Relaxed structures from a DFT study of Sb on Al's site at the intrinsic stacking fault on (111) in AlP (F-43m)

They can include metastable forms, forms that only their symmetry keeps from distorting, and reference structures, such as a clean host or a free molecule. Many lattices were held, and may come from another functional. Learned potentials proposed many of the starting structures, and made any amorphous part.

A periodic cell with the fault and a point defect at one site (95 Al, 96 P and 1 Sb atoms), relaxed in r2SCAN:
192
Lattice="11.6084 -6.7021 0 0 13.4042 0 0 0 25.2968" pbc="T T T"
P 9.676 -3.353 2.358
P -0.001 0 2.356
P 3.868 0 2.355
P 7.736 0.001 2.35
P 11.607 -0.001 2.351
P 5.799 3.349 2.358
P 1.933 3.35 2.356
P 9.674 3.352 2.351
P 3.868 6.7 2.351
P 7.738 6.703 2.351
P 1.933 10.057 2.358
P 5.801 10.053 2.35
Al 7.736 -4.467 3.138
Al 1.933 -1.112 3.149
Al 5.803 -1.118 3.14
Al 9.67 -1.116 3.137
Al 0.003 2.232 3.149
Al 3.864 2.231 3.149
Al 7.74 2.236 3.137
Al 11.607 2.232 3.138
Al 1.933 5.585 3.141
Al 5.805 5.585 3.138
Al 9.672 5.585 3.142
Al 3.868 8.933 3.137
P 7.733 -4.465 5.504
P 1.934 -1.112 5.52
P 5.802 -1.117 5.509
P 9.667 -1.115 5.504
P 0.005 2.23 5.521
P 3.864 2.23 5.52
P 7.745 2.238 5.503
P 1.934 5.582 5.51
P 5.809 5.587 5.504
P 9.675 5.586 5.511
P 0.001 8.93 5.504
P 3.868 8.928 5.503
Al 9.666 -5.579 6.29
Al 7.736 -2.233 6.299
Al 11.599 -2.232 6.289
Al 1.935 1.116 6.336
Al 5.812 1.123 6.287
Al 9.674 1.117 6.296
Al 3.877 4.47 6.29
Al 7.741 4.469 6.299
Al 1.934 7.816 6.299
Al 5.804 7.818 6.297
Al 0.001 11.161 6.29
Al 3.867 11.159 6.287
P 5.824 1.129 8.65
P 3.869 11.147 8.65
P 9.656 -5.574 8.654
P 7.734 -2.231 8.669
P 11.589 -2.224 8.653
P 1.937 1.116 8.726
P 9.674 1.118 8.664
P 3.887 4.478 8.653
P 7.743 4.471 8.67
P 1.934 7.815 8.67
P 5.804 7.818 8.664
P 0 11.151 8.653
Al 3.916 -0.027 9.417
Al 1.934 3.4 9.422
Al 11.567 6.679 9.423
Al 9.668 -3.348 9.461
Al 7.744 0.001 9.464
Al 11.605 0.003 9.464
Al 9.672 3.347 9.464
Al 5.808 3.354 9.461
Al 3.872 6.705 9.464
Al 7.735 6.703 9.464
Al 1.934 10.048 9.461
Al 5.806 10.048 9.464
P 9.677 -3.352 11.843
P 4.134 -0.153 11.751
P 7.785 -0.01 11.84
P 11.598 0.043 11.84
P 5.797 3.349 11.843
P 9.644 3.324 11.841
P 1.931 3.643 11.759
P 11.361 6.563 11.761
P 3.879 6.744 11.841
P 7.699 6.691 11.841
P 5.836 10.019 11.84
P 1.934 10.061 11.843
Al 7.741 -2.235 12.636
Al 11.568 -2.168 12.646
Sb 1.944 1.117 12.58
Al 5.882 1.117 12.643
Al 9.676 1.121 12.65
Al 11.572 4.407 12.645
Al 3.904 4.533 12.644
Al 7.734 4.466 12.637
Al 1.934 7.825 12.637
Al 9.599 7.822 12.646
Al 3.908 11.103 12.643
Al 5.805 7.817 12.65
P 7.734 -2.231 15.016
P 11.601 -2.225 15.021
P 5.807 1.119 15.018
P 9.671 1.121 15.027
P 3.869 4.476 15.019
P 7.737 4.471 15.017
P 11.603 4.466 15.02
P 1.932 7.821 15.017
P 5.801 7.821 15.027
P 9.663 7.823 15.021
P 3.87 11.168 15.018
P 1.929 1.121 15.227
Al 5.805 -3.351 15.813
Al 9.667 -3.346 15.81
Al 3.898 -0.016 15.84
Al 7.739 0 15.812
Al 11.605 0.008 15.814
Al 1.93 3.394 15.842
Al 5.804 3.355 15.808
Al 9.667 3.352 15.814
Al 3.865 6.708 15.814
Al 7.731 6.702 15.814
Al 11.57 6.686 15.842
Al 1.932 10.052 15.809
P 5.803 -3.349 18.181
P 9.669 -3.348 18.178
P 3.88 -0.006 18.201
P 7.736 0 18.181
P 11.606 0.006 18.183
P 1.93 3.371 18.203
P 5.8 3.353 18.176
P 9.667 3.354 18.182
P 3.864 6.707 18.182
P 7.733 6.702 18.183
P 11.59 6.697 18.203
P 1.931 10.057 18.177
Al 7.736 -4.468 18.968
Al 11.602 -4.464 18.97
Al 1.931 -1.116 18.969
Al 5.812 -1.121 18.985
Al 9.672 -1.114 18.968
Al 3.867 2.238 18.969
Al 7.734 2.235 18.968
Al 11.604 2.24 18.969
Al 1.93 5.601 18.987
Al 5.798 5.587 18.968
Al 9.658 5.581 18.987
Al 3.866 8.941 18.968
P 7.736 -4.467 21.337
P 11.604 -4.465 21.338
P 1.931 -1.115 21.338
P 5.805 -1.118 21.35
P 9.671 -1.115 21.337
P 3.866 2.236 21.337
P 7.734 2.236 21.337
P 11.605 2.238 21.337
P 5.799 5.586 21.337
P 3.865 8.939 21.337
P 1.931 5.593 21.351
P 9.665 5.585 21.351
Al 9.67 -5.582 22.128
Al 3.866 -2.232 22.127
Al 7.74 -2.235 22.131
Al 11.604 -2.232 22.128
Al 1.931 1.119 22.125
Al 5.801 1.119 22.127
Al 9.67 1.119 22.124
Al 3.866 4.47 22.128
Al 7.73 4.467 22.131
Al 11.605 4.471 22.128
Al 1.931 7.827 22.131
Al 5.8 7.821 22.124
P 9.671 -5.584 24.496
P 3.866 -2.233 24.495
P 7.739 -2.235 24.498
P 11.606 -2.234 24.496
P 1.932 1.118 24.493
P 5.801 1.118 24.495
P 9.671 1.119 24.492
P 3.866 4.468 24.495
P 7.733 4.467 24.498
P 11.606 4.47 24.495
P 1.932 7.824 24.498
P 5.801 7.82 24.492
Al 11.606 -6.7 25.283
Al 5.801 -3.35 25.28
Al 9.673 -3.351 25.287
Al 3.866 0.001 25.283
Al 7.736 0.001 25.28
Al 11.605 0.001 25.28
Al 1.932 3.351 25.283
Al 5.799 3.35 25.287
Al 9.671 3.352 25.28
Al 3.866 6.702 25.28
Al 7.736 6.703 25.281
Al 1.932 10.057 25.287

A periodic cell with the fault and a point defect at one site (95 Al, 96 P and 1 Sb atoms), relaxed in r2SCAN:
192
Lattice="11.6084 -6.7021 0 0 13.4042 0 0 0 25.2968" pbc="T T T"
P 9.674 -3.354 2.346
P 5.792 -3.345 2.337
P 3.871 0 2.346
P 1.938 3.349 2.345
P 9.677 3.349 2.345
P 5.819 3.358 2.338
P 0.001 6.685 2.338
P 7.742 6.703 2.346
P 1.935 10.051 2.346
P 0.002 -0.002 2.351
P 7.741 -0.001 2.354
P 3.871 6.701 2.354
Al 7.725 -4.46 3.112
Al 1.938 -1.119 3.136
Al 5.803 -1.115 3.138
Al 9.674 -1.123 3.138
Al 0.002 2.234 3.134
Al 3.886 2.242 3.113
Al 7.745 2.234 3.138
Al 1.937 5.58 3.138
Al 5.809 5.587 3.138
Al 9.674 5.583 3.135
Al 0.001 8.918 3.113
Al 3.867 8.936 3.138
P 7.714 -4.454 5.471
P 1.937 -1.119 5.508
P 5.801 -1.114 5.509
P 9.674 -1.125 5.509
P 0.002 2.233 5.507
P 3.898 2.249 5.473
P 7.747 2.235 5.509
P 1.938 5.577 5.509
P 5.812 5.589 5.509
P 9.675 5.584 5.507
P 0.001 8.903 5.472
P 3.865 8.937 5.509
Al 9.643 -5.567 6.238
Al 1.969 1.134 6.242
Al 0.002 11.131 6.242
Al 3.871 -2.235 6.302
Al 7.734 -2.233 6.296
Al 5.811 1.12 6.296
Al 9.676 1.108 6.296
Al 0.002 4.466 6.302
Al 3.878 4.47 6.296
Al 7.742 4.467 6.302
Al 1.935 7.811 6.295
Al 5.801 7.822 6.296
P 9.451 -5.455 8.572
P 2.157 1.241 8.577
P 0.003 10.911 8.577
P 3.865 -2.232 8.676
P 7.711 -2.212 8.667
P 5.84 1.13 8.666
P 9.67 1.078 8.667
P 0.003 4.459 8.676
P 3.901 4.49 8.667
P 7.748 4.47 8.676
P 1.942 7.78 8.666
P 5.772 7.832 8.667
Al 5.8 -3.348 9.472
Al 9.642 -3.298 9.471
Sb -0.001 -0.001 9.487
Al 3.935 0.001 9.472
Al 7.74 -0.001 9.47
Al 9.648 3.293 9.472
Al 1.972 3.401 9.472
Al 5.814 3.354 9.472
Al 0.002 6.692 9.472
Al 3.872 6.701 9.47
Al 7.679 6.704 9.471
Al 1.966 9.994 9.472
P 5.807 -3.352 11.85
P 9.675 -3.352 11.848
P 3.874 0 11.849
P 7.742 -0.002 11.847
P 9.678 3.347 11.849
P 1.941 3.35 11.849
P 3.873 6.701 11.847
P 7.742 6.702 11.848
P 1.938 10.049 11.849
P 5.808 3.35 11.85
P 0.003 6.7 11.85
P 0.004 -0.001 12.169
Al 3.873 -2.236 12.648
Al 7.741 -2.233 12.645
Al 5.811 1.115 12.645
Al 9.675 1.113 12.645
Al 0.004 4.466 12.649
Al 3.874 4.47 12.645
Al 7.743 4.466 12.648
Al 1.94 7.815 12.645
Al 5.805 7.817 12.645
Al 9.64 -5.565 12.704
Al 1.977 1.138 12.705
Al 0.003 11.124 12.704
P 3.869 -2.233 15.026
P 7.739 -2.232 15.021
P 5.812 1.117 15.021
P 9.677 1.111 15.022
P 0.003 4.462 15.026
P 3.876 4.469 15.022
P 7.746 4.469 15.026
P 1.938 7.813 15.021
P 5.803 7.819 15.021
P 9.651 -5.572 15.068
P 1.964 1.13 15.068
P 0.004 11.139 15.067
Al 5.805 -3.351 15.808
Al 9.67 -3.339 15.83
Al 0.004 -0.001 15.784
Al 3.888 -0.002 15.83
Al 7.742 -0.001 15.809
Al 9.669 3.337 15.83
Al 1.946 3.363 15.83
Al 5.81 3.351 15.809
Al 0.004 6.698 15.809
Al 3.873 6.701 15.809
Al 7.727 6.7 15.83
Al 1.946 10.039 15.83
P 5.808 -3.353 18.178
P 9.677 -3.346 18.193
P 0.002 -0.001 18.163
P 3.878 -0.005 18.193
P 7.742 -0.001 18.178
P 5.805 3.349 18.178
P 9.671 3.346 18.193
P 1.937 3.356 18.193
P 0.002 6.703 18.178
P 3.872 6.701 18.178
P 7.736 6.697 18.193
P 1.944 10.049 18.193
Al 7.741 -4.469 18.969
Al 1.933 -1.116 18.964
Al 5.812 -1.122 18.972
Al 9.677 -1.112 18.972
Al 0.003 2.228 18.964
Al 3.873 2.233 18.97
Al 7.736 2.23 18.972
Al 1.937 5.59 18.972
Al 5.802 5.581 18.972
Al 9.68 5.586 18.964
Al 0.003 8.935 18.969
Al 3.878 8.932 18.972
P 7.741 -4.469 21.337
P 1.935 -1.117 21.332
P 5.809 -1.12 21.338
P 9.675 -1.115 21.338
P 0.002 2.231 21.332
P 3.872 2.233 21.338
P 7.739 2.231 21.338
P 1.937 5.587 21.339
P 5.804 5.583 21.338
P 9.677 5.585 21.332
P 0.002 8.935 21.338
P 3.874 8.934 21.338
Al 9.677 -5.587 22.121
Al 3.87 -2.234 22.116
Al 7.743 -2.235 22.125
Al 1.936 1.116 22.121
Al 5.806 1.115 22.125
Al 9.675 1.117 22.125
Al 0.002 4.465 22.116
Al 3.87 4.467 22.125
Al 7.742 4.468 22.116
Al 1.938 7.82 22.125
Al 5.807 7.817 22.125
Al 0.002 11.17 22.121
P 9.676 -5.587 24.49
P 3.867 -2.233 24.483
P 7.741 -2.235 24.493
P 1.936 1.116 24.49
P 5.806 1.116 24.493
P 9.675 1.115 24.492
P 0.002 4.463 24.483
P 3.871 4.468 24.492
P 7.744 4.469 24.483
P 1.937 7.818 24.492
P 5.806 7.818 24.492
P 0.002 11.17 24.49
Al 9.676 -3.353 25.275
Al 5.8 -3.349 25.27
Al 0.002 -0.001 25.278
Al 3.87 -0.002 25.275
Al 7.74 -0.001 25.28
Al 1.936 3.35 25.274
Al 5.811 3.354 25.27
Al 9.675 3.351 25.274
Al 0.001 6.695 25.27
Al 3.871 6.701 25.28
Al 7.741 6.701 25.275
Al 1.936 10.053 25.275

A periodic cell with the fault and a point defect at one site (95 Al, 96 P and 1 Sb atoms), relaxed in r2SCAN:
192
Lattice="11.6084 -6.7021 0 0 13.4042 0 0 0 25.2968" pbc="T T T"
P 5.81 -3.355 2.361
P 9.676 -3.353 2.359
P 0.002 -0.001 2.356
P 3.871 -0.001 2.359
P 7.741 -0.001 2.352
P 1.937 3.349 2.359
P 5.803 3.348 2.361
P 9.677 3.351 2.359
P 0.002 6.705 2.361
P 3.872 6.701 2.352
P 7.742 6.701 2.359
P 1.937 10.053 2.359
Al 1.936 -1.118 3.147
Al 5.808 -1.118 3.142
Al 9.676 -1.118 3.142
Al 0.003 2.232 3.147
Al 7.741 2.232 3.142
Al 1.938 5.585 3.142
Al 5.806 5.584 3.142
Al 9.677 5.584 3.147
Al 3.872 8.934 3.142
Al 7.744 -4.471 3.151
Al 3.869 2.231 3.15
Al 0.003 8.938 3.15
P 7.745 -4.471 5.519
P 1.936 -1.118 5.517
P 5.807 -1.117 5.509
P 9.675 -1.118 5.509
P 0.002 2.232 5.517
P 3.868 2.231 5.519
P 7.742 2.232 5.509
P 1.938 5.584 5.509
P 5.806 5.585 5.509
P 9.677 5.585 5.517
P 0.002 8.939 5.519
P 3.871 8.934 5.509
Al 9.68 -5.588 6.311
Al 3.874 -2.236 6.295
Al 7.74 -2.234 6.298
Al 1.933 1.114 6.311
Al 5.807 1.117 6.298
Al 9.676 1.115 6.298
Al 0.002 4.47 6.295
Al 3.873 4.468 6.298
Al 7.739 4.466 6.295
Al 1.937 7.817 6.298
Al 5.805 7.819 6.298
Al 0.002 11.173 6.311
P 9.68 -5.588 8.684
P 3.876 -2.237 8.66
P 7.738 -2.233 8.664
P 1.933 1.114 8.684
P 5.809 1.118 8.665
P 9.675 1.113 8.665
P 0.003 4.472 8.66
P 3.874 4.469 8.665
P 7.737 4.464 8.66
P 1.937 7.815 8.665
P 5.803 7.82 8.664
P 0.002 11.174 8.684
Al 5.808 -3.353 9.464
Al 9.676 -3.343 9.453
Al 0.002 -0.001 9.504
Al 3.879 -0.005 9.454
Al 7.741 -0.001 9.463
Al 5.805 3.349 9.464
Al 9.668 3.346 9.453
Al 1.937 3.359 9.454
Al 0.002 6.703 9.464
Al 3.872 6.701 9.463
Al 7.733 6.697 9.453
Al 1.945 10.048 9.453
P 5.812 -3.355 11.841
P 9.677 -3.328 11.822
P 3.89 -0.013 11.824
P 7.741 -0.001 11.837
P 5.801 3.347 11.841
P 9.656 3.339 11.823
P 1.936 3.372 11.824
P 0.002 6.707 11.841
P 3.871 6.701 11.837
P 7.721 6.689 11.822
P 1.958 10.041 11.823
P 0.001 -0.001 11.901
Al 9.631 -5.56 12.589
Al 3.878 -2.238 12.632
Al 7.74 -2.23 12.636
Al 1.979 1.14 12.591
Al 5.811 1.115 12.636
Al 9.672 1.113 12.636
Al 0.002 4.474 12.631
Al 3.873 4.472 12.636
Al 7.736 4.464 12.631
Al 1.94 7.815 12.636
Al 5.802 7.816 12.636
Al 0.003 11.117 12.59
P 9.411 -5.431 14.921
P 2.191 1.262 14.927
P 0.005 10.866 14.923
P 3.869 -2.234 15.012
P 7.71 -2.203 15.012
P 5.845 1.127 15.012
P 9.664 1.075 15.013
P 0.002 4.463 15.011
P 3.901 4.495 15.012
P 7.746 4.47 15.011
P 1.948 7.776 15.012
P 5.763 7.828 15.013
Sb 11.605 6.699 15.738
Al 5.804 -3.35 15.802
Al 9.641 -3.285 15.808
Al 3.944 -0.005 15.81
Al 7.739 0 15.816
Al 9.637 3.288 15.808
Al 1.97 3.414 15.809
Al 5.811 3.352 15.802
Al 0.002 6.697 15.802
Al 3.87 6.699 15.816
Al 7.667 6.699 15.808
Al 1.978 9.988 15.809
P 5.806 -3.352 18.175
P 9.675 -3.347 18.178
P 3.879 -0.003 18.178
P 7.742 -0.001 18.187
P 9.674 3.345 18.177
P 1.94 3.355 18.178
P 5.809 3.351 18.175
P 0.003 6.698 18.175
P 3.873 6.7 18.187
P 7.737 6.7 18.177
P 1.942 10.047 18.178
P 0.005 -0.001 18.378
Al 7.739 -4.468 18.964
Al 1.971 -1.138 19.003
Al 5.811 -1.121 18.974
Al 9.677 -1.115 18.974
Al 3.876 2.234 18.965
Al 7.739 2.231 18.974
Al 0.003 2.27 19.003
Al 1.937 5.587 18.974
Al 5.804 5.581 18.974
Al 9.645 5.565 19.003
Al 0.003 8.931 18.965
Al 3.877 8.932 18.974
P 7.743 -4.47 21.334
P 5.809 -1.122 21.343
P 9.678 -1.117 21.343
P 3.872 2.232 21.334
P 7.739 2.232 21.343
P 1.936 5.586 21.343
P 5.806 5.581 21.343
P 0.003 8.935 21.334
P 3.876 8.934 21.343
P 1.952 -1.127 21.364
P 0.003 2.249 21.364
P 9.663 5.575 21.364
Al 9.675 -5.586 22.13
Al 3.884 -2.243 22.148
Al 7.745 -2.237 22.127
Al 1.94 1.116 22.129
Al 5.805 1.114 22.127
Al 9.677 1.118 22.127
Al 0.003 4.479 22.148
Al 3.87 4.465 22.127
Al 7.731 4.46 22.147
Al 1.938 7.82 22.127
Al 5.81 7.816 22.127
Al 0.003 11.166 22.13
P 9.676 -5.586 24.498
P 3.878 -2.239 24.512
P 7.743 -2.237 24.496
P 1.938 1.116 24.498
P 5.805 1.114 24.496
P 9.677 1.117 24.496
P 0.003 4.473 24.512
P 3.871 4.465 24.496
P 7.736 4.463 24.511
P 1.937 7.82 24.496
P 5.809 7.816 24.496
P 0.003 11.168 24.498
Al 5.813 -3.356 25.291
Al 9.676 -3.353 25.288
Al 0.003 -0.002 25.284
Al 3.872 -0.001 25.288
Al 7.742 -0.002 25.281
Al 1.938 3.349 25.288
Al 5.801 3.346 25.291
Al 9.677 3.349 25.288
Al 0.003 6.707 25.291
Al 3.872 6.7 25.281
Al 7.742 6.701 25.288
Al 1.937 10.051 25.288

A periodic cell with the fault and a point defect at one site (95 Al, 96 P and 1 Sb atoms), relaxed in r2SCAN:
192
Lattice="11.6084 -6.7021 0 0 13.4042 0 0 0 25.2968" pbc="T T T"
P 9.646 -3.335 2.311
P 3.871 -0.001 2.344
P 7.735 0.004 2.349
P 1.935 3.352 2.344
P 5.832 3.366 2.311
P 9.68 3.352 2.35
P -0.001 6.696 2.35
P 3.871 6.695 2.35
P 1.935 10.021 2.311
P 5.798 10.054 2.349
P -0.001 13.403 2.344
P 7.743 6.705 2.35
Al 7.734 -4.465 3.137
Al 11.577 -4.45 3.074
Al 5.804 -1.118 3.14
Al 9.668 -1.115 3.137
Al 7.744 2.237 3.137
Al 3.901 2.251 3.075
Al 1.935 5.584 3.141
Al 5.81 5.586 3.137
Al 9.674 5.584 3.141
Al 0.001 8.929 3.137
Al 3.869 8.929 3.137
Al 1.935 12.25 3.075
P 11.392 -4.342 5.407
P 4.09 2.36 5.409
P 1.937 12.032 5.408
P 5.802 -1.115 5.514
P 9.648 -1.096 5.509
P 7.772 2.246 5.509
P 11.605 2.2 5.51
P 1.937 5.579 5.515
P 5.832 5.605 5.509
P 9.68 5.587 5.515
P 3.876 8.902 5.509
P 7.708 8.948 5.51
Al 7.735 -2.231 6.308
Al 11.581 -2.183 6.306
Sb 1.936 1.115 6.328
Al 5.864 1.116 6.306
Al 9.675 1.116 6.307
Al 11.581 4.416 6.306
Al 3.9 4.519 6.307
Al 7.746 4.471 6.308
Al 1.937 7.812 6.308
Al 5.806 7.818 6.307
Al 9.617 7.819 6.306
Al 3.901 11.119 6.306
P 9.679 -5.585 8.677
P 3.873 -2.233 8.677
P 7.742 -2.234 8.679
P 5.807 1.116 8.677
P 9.678 1.117 8.677
P 0.004 4.466 8.677
P 3.873 4.466 8.678
P 7.744 4.468 8.679
P 1.939 7.818 8.679
P 5.808 7.818 8.677
P 0.005 11.171 8.678
P 1.939 1.117 9.009
Al 5.807 -3.354 9.475
Al 9.676 -3.351 9.479
Al 3.911 -0.022 9.54
Al 7.744 0.001 9.475
Al 9.679 3.349 9.475
Al 1.939 3.394 9.54
Al 5.81 3.351 9.478
Al 0.002 6.702 9.475
Al 3.876 6.701 9.475
Al 7.742 6.703 9.475
Al 11.575 6.68 9.54
Al 1.939 10.051 9.478
P 5.811 -3.354 11.851
P 9.681 -3.353 11.856
P 3.902 -0.016 11.901
P 7.747 -0.002 11.851
P 5.806 3.349 11.856
P 9.676 3.349 11.851
P 1.939 3.382 11.902
P 0.004 6.705 11.851
P 3.874 6.705 11.851
P 7.74 6.7 11.851
P 11.586 6.686 11.902
P 1.939 10.056 11.856
Al 7.745 -2.236 12.645
Al 1.94 1.117 12.62
Al 9.678 1.117 12.642
Al 7.742 4.467 12.645
Al 1.939 7.821 12.645
Al 5.809 7.819 12.642
Al 11.603 -2.222 12.668
Al 5.824 1.118 12.668
Al 3.884 4.48 12.668
Al 11.607 4.453 12.668
Al 9.663 7.82 12.668
Al 3.88 11.155 12.668
P 9.673 -5.581 15.037
P 7.741 -2.233 15.021
P 11.606 -2.233 15.038
P 1.939 1.117 15.006
P 5.813 1.121 15.037
P 9.678 1.116 15.018
P 3.88 4.469 15.038
P 7.746 4.469 15.021
P 1.939 7.816 15.021
P 5.808 7.818 15.019
P 0.006 11.163 15.037
P 3.872 11.163 15.037
Al 5.81 -3.355 15.811
Al 9.671 -3.348 15.819
Al 0.008 0.002 15.803
Al 3.87 0.002 15.802
Al 7.746 -0.001 15.811
Al 1.939 3.346 15.803
Al 9.676 3.347 15.811
Al 5.815 3.354 15.819
Al 0.003 6.705 15.811
Al 3.875 6.705 15.811
Al 7.74 6.701 15.811
Al 1.939 10.045 15.819
P 5.808 -3.353 18.177
P 9.674 -3.351 18.184
P 0.004 0 18.171
P 3.87 0 18.171
P 7.744 -0.001 18.177
P 1.937 3.348 18.171
P 9.675 3.348 18.177
P 5.808 3.351 18.184
P 0.002 6.703 18.178
P 3.873 6.703 18.178
P 7.74 6.701 18.178
P 1.937 10.05 18.184
Al 7.74 -4.47 18.966
Al 1.937 -1.116 18.961
Al 5.804 -1.117 18.956
Al 9.677 -1.117 18.966
Al 0.004 2.233 18.961
Al 3.871 2.232 18.961
Al 7.742 2.232 18.966
Al 1.937 5.582 18.956
Al 5.806 5.586 18.966
Al 9.678 5.585 18.956
Al 0.001 8.935 18.966
Al 3.873 8.935 18.966
P 1.935 -1.117 21.33
P 5.801 -1.116 21.322
P 9.674 -1.117 21.333
P 0.001 2.233 21.33
P 3.869 2.233 21.33
P 7.741 2.233 21.333
P 1.936 5.579 21.322
P 5.806 5.585 21.333
P 9.678 5.586 21.322
P 0 8.934 21.333
P 3.871 8.934 21.333
P 7.738 8.935 21.333
Al 9.675 -5.587 22.114
Al 3.87 -2.234 22.114
Al 7.733 -2.231 22.109
Al 1.935 1.116 22.118
Al 5.804 1.116 22.114
Al 9.675 1.116 22.122
Al 0.001 4.467 22.114
Al 3.87 4.467 22.114
Al 7.746 4.47 22.11
Al 1.935 7.811 22.109
Al 5.805 7.818 22.122
Al 0 11.17 22.114
P 9.673 -5.584 24.482
P 7.725 -2.227 24.474
P 11.606 -2.236 24.482
P 1.934 1.116 24.488
P 5.804 1.118 24.481
P 9.674 1.116 24.492
P 3.871 4.466 24.482
P 7.753 4.475 24.474
P 1.935 7.802 24.474
P 5.804 7.818 24.492
P 0.001 11.168 24.482
P 3.867 11.168 24.481
Al 9.658 -3.343 25.248
Al 5.819 3.359 25.249
Al 1.934 10.034 25.248
Al 3.871 -0.002 25.269
Al 7.735 0.002 25.275
Al 1.934 3.352 25.27
Al 9.678 3.351 25.275
Al -0.001 6.697 25.275
Al 3.87 6.697 25.275
Al 7.742 6.704 25.276
Al 11.606 6.7 25.27
Al 5.8 10.054 25.275

A periodic cell with the fault and a point defect at one site (95 Al, 96 P and 1 Sb atoms), relaxed in r2SCAN:
192
Lattice="11.6084 -6.7021 0 0 13.4042 0 0 0 25.2968" pbc="T T T"
Al 3.904 -0.021 0.056
Al 1.935 3.395 0.058
Al 11.569 6.679 0.059
P 5.81 -3.352 2.362
P 9.677 -3.353 2.358
P 3.896 -0.016 2.412
P 7.742 -0.005 2.362
P 5.804 3.349 2.357
P 9.67 3.349 2.363
P 1.936 3.382 2.414
P 0.003 6.705 2.363
P 3.869 6.705 2.362
P 7.738 6.697 2.363
P 11.582 6.685 2.414
P 1.936 10.054 2.357
Al 9.679 -1.118 3.147
Al 7.738 2.23 3.148
Al 5.802 5.583 3.148
Al 0 8.939 3.148
Al 3.872 8.939 3.148
Al 7.742 8.932 3.147
Al 5.826 -1.129 3.182
Al 0 2.234 3.158
Al 3.873 2.235 3.159
Al 1.936 5.609 3.183
Al 9.654 5.571 3.184
Al 1.936 12.284 3.159
P 7.743 -4.47 5.517
P 5.816 -1.124 5.543
P 9.677 -1.119 5.517
P 0 2.234 5.526
P 3.873 2.234 5.527
P 7.739 2.231 5.517
P 1.936 5.596 5.544
P 5.804 5.583 5.517
P 9.664 5.578 5.544
P 0.002 8.938 5.517
P 3.871 8.937 5.517
P 1.936 12.284 5.527
Al 3.872 -2.236 6.311
Al 7.75 -2.24 6.316
Al 1.936 1.116 6.308
Al 5.807 1.116 6.311
Al 9.675 1.116 6.302
Al 0.001 4.469 6.311
Al 3.872 4.469 6.312
Al 7.731 4.461 6.317
Al 1.936 7.829 6.316
Al 5.806 7.818 6.302
Al 9.674 7.818 6.311
Al 0.001 11.168 6.312
P 9.675 -5.585 8.678
P 3.871 -2.235 8.678
P 7.745 -2.237 8.681
P 1.936 1.116 8.676
P 5.806 1.116 8.678
P 9.676 1.116 8.67
P 0.001 4.467 8.678
P 3.872 4.467 8.678
P 7.737 4.465 8.682
P 1.937 7.823 8.682
P 5.806 7.818 8.67
P 0.002 11.169 8.678
Al 5.806 -3.354 9.466
Al 9.677 -3.353 9.473
Al 0.002 -0.001 9.469
Al 3.871 -0.001 9.468
Al 7.742 0 9.466
Al 5.804 3.349 9.474
Al 9.676 3.348 9.466
Al 1.937 3.35 9.469
Al 0.001 6.702 9.466
Al 3.873 6.702 9.466
Al 7.74 6.702 9.466
Al 1.937 10.054 9.474
P 9.675 -3.351 11.846
P 0.002 -0.001 11.843
P 3.871 -0.001 11.843
P 7.742 0.002 11.84
P 1.937 3.35 11.843
P 9.678 3.347 11.839
P 5.808 3.351 11.846
P 0 6.7 11.84
P 3.875 6.701 11.84
P 7.74 6.704 11.839
P 1.937 10.051 11.846
P 5.805 10.05 11.84
Al 9.675 -5.587 12.632
Al 3.873 -2.235 12.632
Al 7.737 -2.232 12.627
Al 1.937 1.116 12.635
Al 5.807 1.115 12.632
Al 9.676 1.116 12.636
Al 0.003 4.468 12.633
Al 3.872 4.468 12.632
Al 7.747 4.47 12.625
Al 1.937 7.812 12.626
Al 5.807 7.818 12.636
Al 0.002 11.169 12.632
P 9.676 -5.584 15.006
P 7.73 -2.228 14.999
P 1.938 1.116 15.011
P 5.808 1.118 15.006
P 9.677 1.116 15.012
P 0.001 4.466 15.007
P 3.875 4.466 15.006
P 7.757 4.476 14.996
P 1.938 7.801 14.997
P 5.807 7.818 15.012
P 0.005 11.167 15.006
P 3.871 11.167 15.006
Al 5.804 -3.351 15.796
Al 9.663 -3.344 15.774
Al 3.875 -0.002 15.791
Al 7.74 0.002 15.796
Al 1.938 3.352 15.791
Al 5.825 3.359 15.769
Al 9.681 3.351 15.796
Al 0.002 6.697 15.796
Al 3.874 6.697 15.796
Al 7.745 6.704 15.796
Al 1.938 10.033 15.771
Al 0.001 13.402 15.79
P 9.653 -3.338 18.134
P 5.837 3.366 18.127
P 1.939 10.019 18.129
P 5.803 -3.351 18.167
P 0.003 -0.003 18.161
P 3.873 -0.001 18.161
P 7.739 0.002 18.167
P 1.939 3.351 18.161
P 9.683 3.351 18.167
P 0.002 6.695 18.167
P 3.875 6.695 18.167
P 7.747 6.705 18.167
Al 11.585 -4.454 18.897
Al 3.906 2.252 18.891
Al 1.938 12.249 18.892
Al 7.738 -4.466 18.956
Al 5.807 -1.118 18.957
Al 9.672 -1.116 18.955
Al 7.748 2.236 18.954
Al 1.939 5.584 18.957
Al 5.814 5.586 18.955
Al 9.677 5.583 18.957
Al 0.005 8.929 18.955
Al 3.873 8.928 18.954
P 11.408 -4.353 21.235
P 4.099 2.368 21.22
P 1.933 12.03 21.224
P 5.801 -1.115 21.33
P 9.652 -1.101 21.328
P 7.776 2.243 21.327
P 11.605 2.198 21.328
P 1.938 5.579 21.33
P 5.835 5.609 21.328
P 9.68 5.586 21.33
P 3.879 8.901 21.327
P 7.714 8.948 21.328
Al 7.735 -2.231 22.124
Al 11.586 -2.187 22.125
Al 5.866 1.117 22.121
Al 9.678 1.113 22.128
Al 11.578 4.415 22.123
Al 3.903 4.522 22.122
Al 7.747 4.469 22.124
Al 1.939 7.812 22.124
Al 5.81 7.82 22.128
Al 9.621 7.815 22.125
Al 3.9 11.119 22.121
Sb 1.952 1.111 22.152
P 3.87 -2.231 24.494
P 7.739 -2.234 24.495
P 5.802 1.114 24.493
P 9.674 1.116 24.499
P 0.003 4.468 24.496
P 3.868 4.468 24.494
P 7.74 4.467 24.495
P 1.936 7.818 24.495
P 5.805 7.819 24.499
P 9.674 7.816 24.496
P -0.001 11.17 24.495
P 1.929 1.118 24.836
Al 5.805 -3.351 25.288
Al 9.674 -3.351 25.285
Al 7.739 -0.001 25.288
Al 9.673 3.349 25.289
Al 5.805 3.35 25.284
Al 0.001 6.703 25.289
Al 3.871 6.703 25.289
Al 7.738 6.7 25.289
Al 1.935 10.052 25.285
